Relaxed point defects in Hf7Li8N12 (C2/m)

Each is one defect in a periodic cell, named by the atoms that it adds and removes. Nearby atoms may have rearranged, and its site needn't be the most stable one. Unless it was free, the lattice is the bulk crystal's, which may come from another functional.

One N vacancy (Hf28Li32N47), relaxed in r2SCAN:
107
Lattice="-11.1396 0 -0.0005 27.849 9.6476 0.0012 -14.852 0 -10.5863" pbc="T T T"
Li -9.286 3.219 -10.579
Li -3.716 6.428 -10.579
N -22.191 0 -9.204
N -16.597 0 -9.177
N -19.542 1.53 -9.205
N -13.981 1.511 -9.173
N -11.186 3.295 -9.207
N -5.616 3.291 -9.203
N -8.263 4.824 -9.208
N -2.693 4.824 -9.208
N -5.616 6.353 -9.207
N -0.046 6.357 -9.202
N 2.728 8.136 -9.172
N 8.307 8.118 -9.204
Hf -12.862 0 -8.126
Hf -15.848 1.724 -8.122
Hf 0.861 7.923 -8.121
Hf -18.533 0 -8.009
Hf -10.192 1.626 -7.999
Hf -13.014 3.186 -8.008
Hf -7.453 3.224 -8.001
Hf 0.932 4.797 -8.002
Hf -4.638 4.85 -8.003
Hf -1.883 6.424 -8
Hf 3.695 6.462 -8.007
Hf 6.517 8.021 -7.998
N -20.413 0 -6.774
N -12.07 1.597 -6.816
N -6.484 1.612 -6.815
N -9.282 3.215 -6.798
N -3.721 3.204 -6.816
N -6.497 4.829 -6.775
N -0.927 4.819 -6.774
N 1.849 6.443 -6.816
N 7.427 6.433 -6.797
N 10.225 8.035 -6.814
N 4.639 8.051 -6.815
Li -16.724 0 -5.937
Li -11.138 0 -5.934
Li -13.913 1.624 -5.929
Li -8.346 1.588 -5.911
Li -5.57 3.217 -5.93
Li -0.022 3.217 -5.911
Li -2.774 4.808 -5.917
Li 2.796 4.839 -5.917
Li 0 6.43 -5.929
Li 5.548 6.43 -5.911
Li 13.936 8.023 -5.928
Li 8.364 8.059 -5.91
Li -14.866 0 -4.563
Li -9.306 0 -4.642
Li -12.063 1.579 -4.64
Li -6.477 1.596 -4.643
Li -3.713 3.22 -4.643
Li 1.863 3.227 -4.647
Li -0.941 4.828 -4.645
Li 4.629 4.82 -4.644
Li 1.857 6.427 -4.642
Li 7.432 6.42 -4.647
Li 10.233 8.052 -4.643
Li 15.786 8.069 -4.639
N -11.143 0 -3.785
N -5.57 0 -3.793
N -8.355 1.61 -3.764
N -2.789 1.605 -3.763
N -5.571 3.215 -3.754
N -0.001 3.213 -3.765
N 2.779 4.823 -3.794
N 8.349 4.824 -3.794
N 5.568 6.435 -3.765
N 11.138 6.433 -3.754
N 8.355 8.037 -3.763
N 13.92 8.043 -3.762
Hf -7.439 0 -2.56
Hf -4.632 1.628 -2.553
Hf 0.938 1.62 -2.559
Hf -1.846 3.202 -2.562
Hf 3.723 3.202 -2.566
Hf 0.914 4.823 -2.563
Hf 6.484 4.824 -2.563
Hf 9.293 6.445 -2.566
Hf 14.864 6.446 -2.561
Hf 12.077 8.019 -2.552
Hf 17.647 8.028 -2.558
Hf -13.006 0 -2.544
N -9.377 0 -1.352
N -6.453 1.526 -1.356
N -0.878 1.529 -1.352
N 1.906 3.298 -1.355
N 7.476 3.296 -1.358
N 4.545 4.828 -1.356
N 10.115 4.819 -1.356
N 7.476 6.35 -1.355
N 13.046 6.352 -1.357
N 15.831 8.119 -1.351
N 21.396 8.122 -1.355
N -3.809 0 -1.346
Hf -11.136 0 0
Hf -5.551 0 -0.003
Li -2.834 1.63 -0.026
Li 2.829 1.642 -0.032
Li 0.004 3.269 -0.031
Hf 2.774 4.804 -0.006
Hf 8.344 4.843 -0.006
Li 16.713 6.379 -0.03
Li 13.876 8.018 -0.025
Li 19.538 8.006 -0.031
